Relaxed structures: Pm-3m BaSnO3(100) on P63/mmc InGaO3(11-20)

4 cells of BaSnO3(100) on 1 of InGaO3(11-20), with [011] along [1-100]; the film is strained by +3.1% and −1.3% in the plane and −0.3% along its normal. The learned potential PET-MAD placed the film on the substrate, for up to three pairs of terminations. DFT then relaxed up to 6 Å on each side of the interface, with the rest of the substrate held and the rest of the film rigid, and the same atoms of each slab alone.

The interface (20 Ba, 22 Ga, 22 In, 126 O and 20 Sn atoms), relaxed in r2SCAN+rVV10:
210
Lattice="5.753 0 0 0 12.0271 0 0 0 50.4" pbc="T T F"
O 4.141 1.071 6.728
O 3.847 4.84 6.68
O 1.613 7.084 6.728
O 1.907 10.853 6.683
O 0.245 3.335 6.786
O 5.511 9.346 6.785
In 0.028 5.654 6.884
In 5.726 11.667 6.884
Ga 4.187 2.96 6.961
Ga 1.568 8.974 6.96
In 2.872 0.064 8.304
O 0.965 1.006 8.324
In 2.881 6.08 8.303
O 4.788 7.021 8.323
O 2.98 2.9 8.429
Ga 1.085 2.981 8.415
O 2.774 8.911 8.428
Ga 4.669 8.995 8.414
O 1.109 4.961 8.589
O 4.646 10.973 8.588
O 0.05 2.939 10.049
O 3.876 4.973 10.044
O 5.703 8.95 10.049
O 1.877 10.986 10.045
In 5.741 0.053 10.095
O 3.823 1.057 10.099
Ga 3.882 3.018 10.11
In 0.012 6.068 10.094
O 1.93 7.071 10.099
Ga 1.872 9.032 10.11
In 2.877 0 11.732
O 0.959 1.052 11.732
Ga 0.959 3.007 11.732
O 2.877 3.007 11.732
O 0.959 4.962 11.732
In 2.877 6.014 11.732
O 4.794 7.065 11.732
O 2.877 9.02 11.732
Ga 4.794 9.02 11.732
O 4.794 10.976 11.732
In 0 0 13.393
O 3.835 1.052 13.393
O 0 3.007 13.393
Ga 3.835 3.007 13.393
O 3.835 4.962 13.393
In 0 6.014 13.393
O 1.918 7.065 13.393
O 0 9.02 13.393
Ga 1.918 9.02 13.393
O 1.918 10.976 13.393
In 2.877 0 15.053
O 0.959 1.052 15.053
Ga 0.959 3.007 15.053
O 2.877 3.007 15.053
O 0.959 4.962 15.053
In 2.877 6.014 15.053
O 4.794 7.065 15.053
O 2.877 9.02 15.053
Ga 4.794 9.02 15.053
O 4.794 10.976 15.053
In 0 0 16.714
O 3.835 1.052 16.714
O 0 3.007 16.714
Ga 3.835 3.007 16.714
O 3.835 4.962 16.714
In 0 6.014 16.714
O 1.918 7.065 16.714
O 0 9.02 16.714
Ga 1.918 9.02 16.714
O 1.918 10.976 16.714
In 2.877 0 18.375
O 0.959 1.052 18.375
Ga 0.959 3.007 18.375
O 2.877 3.007 18.375
O 0.959 4.962 18.375
In 2.877 6.014 18.375
O 4.794 7.065 18.375
O 2.877 9.02 18.375
Ga 4.794 9.02 18.375
O 4.794 10.976 18.375
In 0.004 0.044 20.04
O 3.822 1.04 20.048
Ga 3.824 2.993 20.036
O 5.748 2.959 20.046
O 3.848 4.945 20.025
In 0.008 6.007 20.044
O 1.92 7.064 20.015
O 0.013 9.018 20.003
Ga 1.915 9.018 20.006
O 1.891 10.989 20.013
Ga 4.801 9.014 21.626
O 2.918 9.166 21.618
Ga 0.9 2.984 21.733
O 2.819 3.009 21.667
O 0.927 4.93 21.736
In 2.891 5.992 21.662
O 4.805 7.067 21.682
O 4.864 10.996 21.703
In 2.896 11.937 21.68
O 0.985 1.011 21.774
O 1.968 7.142 23.117
O 0.054 9.053 23.198
O 3.784 0.973 23.336
O 5.546 2.922 23.311
O 3.873 4.998 23.309
Ga 1.979 8.988 23.293
Ga 3.615 2.966 23.366
In 0.087 6.098 23.373
In 0.078 11.93 23.398
O 2.102 10.949 23.497
O 2.303 3.333 24.764
O 4.695 10.725 25.045
Sn 3.091 0.067 25.084
O 1.192 0.849 25.065
O 1.171 5.707 25.148
O 4.481 7.168 25.051
Sn 3.116 5.458 25.152
Sn 5.532 8.869 25.215
O 1.753 8.99 25.198
Sn 0.304 2.776 25.277
O 4.671 4.247 25.743
O 4.466 1.431 25.763
O 2.86 11.654 27.179
O 0.538 2.79 27.324
O 2.963 5.827 27.283
O 5.661 8.833 27.272
Ba 0.107 11.838 27.343
Ba 3.147 2.825 27.419
Ba 0.116 5.827 27.401
Ba 2.897 8.755 27.402
O 4.482 1.261 29.286
Sn 3.005 5.792 29.346
O 1.554 7.338 29.348
O 1.538 10.285 29.348
Sn 2.99 11.794 29.312
O 1.595 1.258 29.432
Sn 0.193 2.787 29.351
O 4.476 4.273 29.351
O 4.419 7.304 29.41
Sn 0.081 8.811 29.36
O 4.406 10.308 29.38
O 1.583 4.317 29.465
O 0.129 2.785 31.401
Ba 3.006 2.785 31.401
Ba 0.129 5.792 31.401
O 3.006 5.792 31.401
O 0.129 8.799 31.401
Ba 3.006 8.799 31.401
Ba 0.129 11.806 31.401
O 3.006 11.806 31.401
O 1.568 1.282 33.457
O 4.444 1.282 33.457
Sn 0.129 2.785 33.457
O 1.568 4.288 33.457
O 4.444 4.288 33.457
Sn 3.006 5.792 33.457
O 1.568 7.295 33.457
O 4.444 7.295 33.457
Sn 0.129 8.799 33.457
O 1.568 10.302 33.457
O 4.444 10.302 33.457
Sn 3.006 11.806 33.457
O 0.129 2.785 35.512
Ba 3.006 2.785 35.512
Ba 0.129 5.792 35.512
O 3.006 5.792 35.512
O 0.129 8.799 35.512
Ba 3.006 8.799 35.512
Ba 0.129 11.806 35.512
O 3.006 11.806 35.512
O 1.568 1.282 37.568
O 4.444 1.282 37.568
Sn 0.129 2.785 37.568
O 1.568 4.288 37.568
O 4.444 4.288 37.568
Sn 3.006 5.792 37.568
O 1.568 7.295 37.568
O 4.444 7.295 37.568
Sn 0.129 8.799 37.568
O 1.568 10.302 37.568
O 4.444 10.302 37.568
Sn 3.006 11.806 37.568
O 0.129 2.784 39.622
Ba 3.005 2.783 39.59
Ba 0.128 5.789 39.59
O 3.005 5.791 39.622
O 0.129 8.798 39.622
Ba 3.005 8.796 39.59
Ba 0.128 11.803 39.59
O 3.005 11.805 39.622
O 1.568 1.278 41.659
O 4.444 1.279 41.66
Sn 0.13 2.782 41.683
O 1.567 4.286 41.66
O 4.445 4.285 41.659
Sn 3.006 5.789 41.683
O 1.568 7.292 41.659
O 4.444 7.293 41.66
Sn 0.13 8.796 41.683
O 1.567 10.3 41.66
O 4.445 10.298 41.659
Sn 3.006 11.802 41.683
Ba 3.009 2.786 43.574
Ba 0.132 5.793 43.574
Ba 3.009 8.8 43.574
Ba 0.132 11.806 43.574
O 0.131 2.781 43.714
O 3.007 5.788 43.714
O 0.131 8.795 43.714
O 3.007 11.802 43.714

The strained slab of Pm-3m BaSnO3(100) alone (20 Ba, 60 O and 20 Sn atoms), relaxed in r2SCAN+rVV10:
100
Lattice="5.753 0 0 0 12.0271 0 0 0 32" pbc="T T F"
O 1.578 1.276 6.793
O 4.454 1.276 6.793
Sn 0.139 2.78 6.798
O 1.578 4.283 6.793
O 4.454 4.283 6.793
Sn 3.016 5.787 6.798
O 1.578 7.29 6.793
O 4.454 7.29 6.793
Sn 0.139 8.793 6.798
O 1.578 10.296 6.793
O 4.454 10.297 6.793
Sn 3.016 11.8 6.798
O 0.139 2.78 8.809
Ba 3.016 2.781 8.765
Ba 0.139 5.787 8.765
O 3.016 5.787 8.809
O 0.139 8.793 8.809
Ba 3.016 8.794 8.765
Ba 0.139 11.801 8.765
O 3.016 11.8 8.809
O 1.577 1.277 10.855
O 4.454 1.277 10.855
Sn 0.139 2.781 10.863
O 1.577 4.284 10.855
O 4.454 4.284 10.855
Sn 3.016 5.788 10.863
O 1.577 7.291 10.855
O 4.454 7.291 10.855
Sn 0.139 8.794 10.863
O 1.577 10.297 10.855
O 4.454 10.298 10.855
Sn 3.016 11.801 10.863
O 0.139 2.782 12.906
Ba 3.015 2.782 12.906
Ba 0.139 5.788 12.906
O 3.015 5.788 12.906
O 0.139 8.795 12.906
Ba 3.015 8.795 12.906
Ba 0.139 11.802 12.906
O 3.015 11.802 12.906
O 1.577 1.278 14.962
O 4.453 1.278 14.962
Sn 0.139 2.782 14.962
O 1.577 4.285 14.962
O 4.453 4.285 14.962
Sn 3.015 5.788 14.962
O 1.577 7.292 14.962
O 4.453 7.292 14.962
Sn 0.139 8.795 14.962
O 1.577 10.299 14.962
O 4.453 10.299 14.962
Sn 3.015 11.802 14.962
O 0.139 2.782 17.018
Ba 3.015 2.782 17.018
Ba 0.139 5.788 17.018
O 3.015 5.788 17.018
O 0.139 8.795 17.018
Ba 3.015 8.795 17.018
Ba 0.139 11.802 17.018
O 3.015 11.802 17.018
O 1.577 1.278 19.074
O 4.453 1.278 19.074
Sn 0.139 2.782 19.074
O 1.577 4.285 19.074
O 4.453 4.285 19.074
Sn 3.015 5.788 19.074
O 1.577 7.292 19.074
O 4.453 7.292 19.074
Sn 0.139 8.795 19.074
O 1.577 10.299 19.074
O 4.453 10.299 19.074
Sn 3.015 11.802 19.074
O 0.138 2.781 21.128
Ba 3.014 2.779 21.096
Ba 0.137 5.786 21.096
O 3.015 5.788 21.128
O 0.138 8.794 21.128
Ba 3.014 8.793 21.096
Ba 0.137 11.8 21.096
O 3.015 11.801 21.128
O 1.578 1.275 23.165
O 4.453 1.276 23.166
Sn 0.139 2.779 23.188
O 1.577 4.282 23.166
O 4.454 4.282 23.165
Sn 3.015 5.785 23.188
O 1.578 7.288 23.165
O 4.453 7.289 23.166
Sn 0.139 8.792 23.188
O 1.577 10.296 23.166
O 4.454 10.295 23.165
Sn 3.015 11.799 23.188
Ba 3.018 2.783 25.08
Ba 0.141 5.789 25.08
Ba 3.018 8.796 25.08
Ba 0.141 11.803 25.08
O 0.14 2.778 25.219
O 3.017 5.785 25.219
O 0.14 8.791 25.219
O 3.017 11.798 25.219

The interface (20 Ba, 22 Ga, 22 In, 126 O and 20 Sn atoms), relaxed in r2SCAN+rVV10:
210
Lattice="5.753 0 0 0 12.0271 0 0 0 50.4" pbc="T T F"
O 3.847 4.84 6.622
O 1.907 10.853 6.626
O 4.141 1.071 6.67
O 0.245 3.335 6.729
O 1.613 7.084 6.67
O 5.511 9.346 6.728
In 0.028 5.654 6.827
In 5.726 11.667 6.827
Ga 4.187 2.96 6.903
Ga 1.568 8.974 6.903
In 2.872 0.064 8.246
In 2.881 6.08 8.245
O 0.965 1.006 8.267
O 4.788 7.021 8.266
O 2.98 2.9 8.371
Ga 1.085 2.981 8.358
O 2.774 8.911 8.371
Ga 4.669 8.995 8.357
O 1.109 4.961 8.531
O 4.646 10.973 8.531
In 5.741 0.053 10.037
O 3.823 1.057 10.041
O 0.05 2.939 9.992
O 3.876 4.973 9.987
In 0.012 6.068 10.037
O 1.93 7.071 10.041
O 5.703 8.95 9.992
O 1.877 10.986 9.987
Ga 3.882 3.018 10.053
Ga 1.872 9.032 10.053
In 2.877 0 11.674
O 0.959 1.052 11.674
Ga 0.959 3.007 11.674
O 2.877 3.007 11.674
O 0.959 4.962 11.674
In 2.877 6.014 11.674
O 4.794 7.065 11.674
O 2.877 9.02 11.674
Ga 4.794 9.02 11.674
O 4.794 10.976 11.674
In 0 0 13.335
O 3.835 1.052 13.335
O 0 3.007 13.335
Ga 3.835 3.007 13.335
O 3.835 4.962 13.335
In 0 6.014 13.335
O 1.918 7.065 13.335
O 0 9.02 13.335
Ga 1.918 9.02 13.335
O 1.918 10.976 13.335
In 2.877 0 14.996
O 0.959 1.052 14.996
Ga 0.959 3.007 14.996
O 2.877 3.007 14.996
O 0.959 4.962 14.996
In 2.877 6.014 14.996
O 4.794 7.065 14.996
O 2.877 9.02 14.996
Ga 4.794 9.02 14.996
O 4.794 10.976 14.996
In 0 0 16.657
O 3.835 1.052 16.657
O 0 3.007 16.657
Ga 3.835 3.007 16.657
O 3.835 4.962 16.657
In 0 6.014 16.657
O 1.918 7.065 16.657
O 0 9.02 16.657
Ga 1.918 9.02 16.657
O 1.918 10.976 16.657
In 2.877 0 18.317
O 0.959 1.052 18.317
Ga 0.959 3.007 18.317
O 2.877 3.007 18.317
O 0.959 4.962 18.317
In 2.877 6.014 18.317
O 4.794 7.065 18.317
O 2.877 9.02 18.317
Ga 4.794 9.02 18.317
O 4.794 10.976 18.317
O 3.835 4.944 19.94
O 1.916 10.957 19.939
O 3.841 1.038 20.011
Ga 3.83 2.984 19.973
O 5.75 3.05 19.965
In 5.751 5.983 19.963
O 1.911 7.052 20.011
Ga 1.923 8.998 19.973
O 0.004 9.065 19.964
In 0.001 11.997 19.963
O 1.048 1.054 21.51
O 4.704 7.068 21.511
Ga 0.939 3.026 21.611
O 2.839 3.147 21.618
Ga 4.815 9.039 21.611
O 2.915 9.159 21.619
O 0.915 4.997 21.739
In 2.9 5.887 21.664
O 4.837 11.01 21.739
In 2.852 11.9 21.664
In 5.728 0.333 23.2
O 3.693 1.101 23.246
O 5.715 2.709 23.175
In 0.024 6.346 23.2
O 2.059 7.115 23.246
O 0.038 8.723 23.176
Ga 3.794 3.032 23.267
O 4.028 4.95 23.308
Ga 1.958 9.046 23.267
O 1.724 10.964 23.308
O 3.012 3.118 25.258
O 2.74 9.132 25.258
Ba 2.826 0.129 25.428
O 5.716 0.192 25.353
Ba 2.925 6.142 25.427
O 0.036 6.205 25.353
Ba 0.132 3.238 25.594
Ba 5.62 9.252 25.594
Sn 5.74 0.187 27.404
O 1.479 1.671 27.409
Sn 2.94 3.17 27.371
O 1.511 4.707 27.405
Sn 0.012 6.201 27.404
O 4.273 7.685 27.409
Sn 2.812 9.184 27.371
O 4.241 10.72 27.405
O 4.367 1.704 27.482
O 4.377 4.666 27.453
O 1.385 7.717 27.482
O 1.375 10.68 27.453
O 2.876 3.187 29.446
O 2.876 9.201 29.446
Ba 2.871 0.171 29.462
O 5.751 0.166 29.453
Ba 0.019 3.186 29.486
O 0 6.18 29.453
Ba 2.881 6.184 29.462
Ba 5.732 9.199 29.486
Sn 5.752 0.174 31.5
O 1.438 1.678 31.5
O 4.314 1.678 31.5
Sn 2.876 3.181 31.5
O 1.438 4.685 31.5
O 4.314 4.685 31.5
Sn 5.752 6.188 31.5
O 1.438 7.691 31.5
O 4.314 7.691 31.5
Sn 2.876 9.195 31.5
O 1.438 10.698 31.5
O 4.314 10.698 31.5
Ba 2.876 0.174 33.556
O 5.752 0.174 33.556
O 2.876 3.181 33.556
Ba 5.752 3.181 33.556
Ba 2.876 6.188 33.556
O 5.752 6.188 33.556
O 2.876 9.195 33.556
Ba 5.752 9.195 33.556
Sn 5.752 0.174 35.611
O 1.438 1.678 35.611
O 4.314 1.678 35.611
Sn 2.876 3.181 35.611
O 1.438 4.685 35.611
O 4.314 4.685 35.611
Sn 5.752 6.188 35.611
O 1.438 7.691 35.611
O 4.314 7.691 35.611
Sn 2.876 9.195 35.611
O 1.438 10.698 35.611
O 4.314 10.698 35.611
Ba 2.876 0.174 37.667
O 5.752 0.174 37.667
O 2.876 3.181 37.667
Ba 5.752 3.181 37.667
Ba 2.876 6.188 37.667
O 5.752 6.188 37.667
O 2.876 9.195 37.667
Ba 5.752 9.195 37.667
Sn 0.002 0.172 39.712
O 1.439 1.675 39.716
O 4.315 1.675 39.716
Sn 2.878 3.179 39.712
O 1.438 4.682 39.716
O 4.316 4.682 39.716
Sn 0.002 6.186 39.712
O 1.439 7.689 39.716
O 4.315 7.689 39.716
Sn 2.878 9.192 39.712
O 1.438 10.695 39.716
O 4.316 10.696 39.716
O 0.001 0.172 41.764
Ba 2.877 0.171 41.818
Ba 0 3.178 41.818
O 2.877 3.179 41.764
O 0.001 6.185 41.764
Ba 2.877 6.184 41.818
Ba 0 9.191 41.818
O 2.877 9.192 41.764
Sn 0.001 0.17 43.781
O 1.44 1.672 43.789
O 4.315 1.673 43.788
Sn 2.877 3.177 43.781
O 1.438 4.68 43.788
O 4.316 4.679 43.789
Sn 0.001 6.184 43.781
O 1.44 7.686 43.789
O 4.315 7.686 43.788
Sn 2.877 9.191 43.781
O 1.438 10.693 43.788
O 4.316 10.693 43.789

The strained slab of Pm-3m BaSnO3(100) alone (20 Ba, 60 O and 20 Sn atoms), relaxed in r2SCAN+rVV10:
100
Lattice="5.753 0 0 0 12.0271 0 0 0 32" pbc="T T F"
O 5.752 0.171 6.785
O 2.876 3.178 6.785
O 5.752 6.184 6.785
O 2.876 9.191 6.785
Ba 2.876 0.173 6.929
Ba 5.752 3.18 6.929
Ba 2.876 6.186 6.929
Ba 5.752 9.193 6.929
Sn 5.752 0.172 8.811
O 1.437 1.675 8.842
O 4.314 1.675 8.842
Sn 2.876 3.179 8.811
O 1.437 4.682 8.842
O 4.314 4.682 8.842
Sn 5.752 6.186 8.811
O 1.437 7.689 8.842
O 4.314 7.689 8.842
Sn 2.876 9.192 8.811
O 1.437 10.695 8.842
O 4.314 10.695 8.842
Ba 2.875 0.173 10.902
O 5.752 0.172 10.88
O 2.876 3.179 10.88
Ba 5.752 3.18 10.902
Ba 2.875 6.186 10.902
O 5.752 6.186 10.88
O 2.876 9.192 10.88
Ba 5.752 9.193 10.902
Sn 5.752 0.173 12.928
O 1.437 1.676 12.928
O 4.314 1.676 12.928
Sn 2.875 3.18 12.928
O 1.437 4.683 12.928
O 4.314 4.683 12.928
Sn 5.752 6.187 12.928
O 1.437 7.69 12.928
O 4.314 7.69 12.928
Sn 2.875 9.193 12.928
O 1.437 10.697 12.928
O 4.314 10.697 12.928
Ba 2.875 0.173 14.984
O 5.752 0.173 14.984
O 2.875 3.18 14.984
Ba 5.752 3.18 14.984
Ba 2.875 6.187 14.984
O 5.752 6.187 14.984
O 2.875 9.193 14.984
Ba 5.752 9.193 14.984
Sn 5.752 0.173 17.04
O 1.437 1.676 17.04
O 4.314 1.676 17.04
Sn 2.875 3.18 17.04
O 1.437 4.683 17.04
O 4.314 4.683 17.04
Sn 5.752 6.187 17.04
O 1.437 7.69 17.04
O 4.314 7.69 17.04
Sn 2.875 9.193 17.04
O 1.437 10.697 17.04
O 4.314 10.697 17.04
Ba 2.875 0.173 19.095
O 5.752 0.173 19.095
O 2.875 3.18 19.095
Ba 5.752 3.18 19.095
Ba 2.875 6.187 19.095
O 5.752 6.187 19.095
O 2.875 9.193 19.095
Ba 5.752 9.193 19.095
Sn 0.001 0.171 21.141
O 1.439 1.674 21.144
O 4.314 1.674 21.145
Sn 2.878 3.177 21.141
O 1.438 4.681 21.145
O 4.315 4.681 21.144
Sn 0.001 6.184 21.141
O 1.439 7.688 21.144
O 4.314 7.687 21.145
Sn 2.878 9.191 21.141
O 1.438 10.694 21.145
O 4.315 10.694 21.144
O 0 0.17 23.192
Ba 2.876 0.17 23.246
Ba 0 3.176 23.246
O 2.877 3.177 23.192
O 0 6.184 23.192
Ba 2.876 6.183 23.246
Ba 0 9.19 23.246
O 2.877 9.191 23.192
Sn 0.001 0.169 25.21
O 1.439 1.671 25.217
O 4.314 1.672 25.216
Sn 2.877 3.176 25.21
O 1.438 4.678 25.216
O 4.316 4.678 25.217
Sn 0.001 6.183 25.21
O 1.439 7.684 25.217
O 4.314 7.685 25.216
Sn 2.877 9.189 25.21
O 1.438 10.692 25.216
O 4.316 10.691 25.217
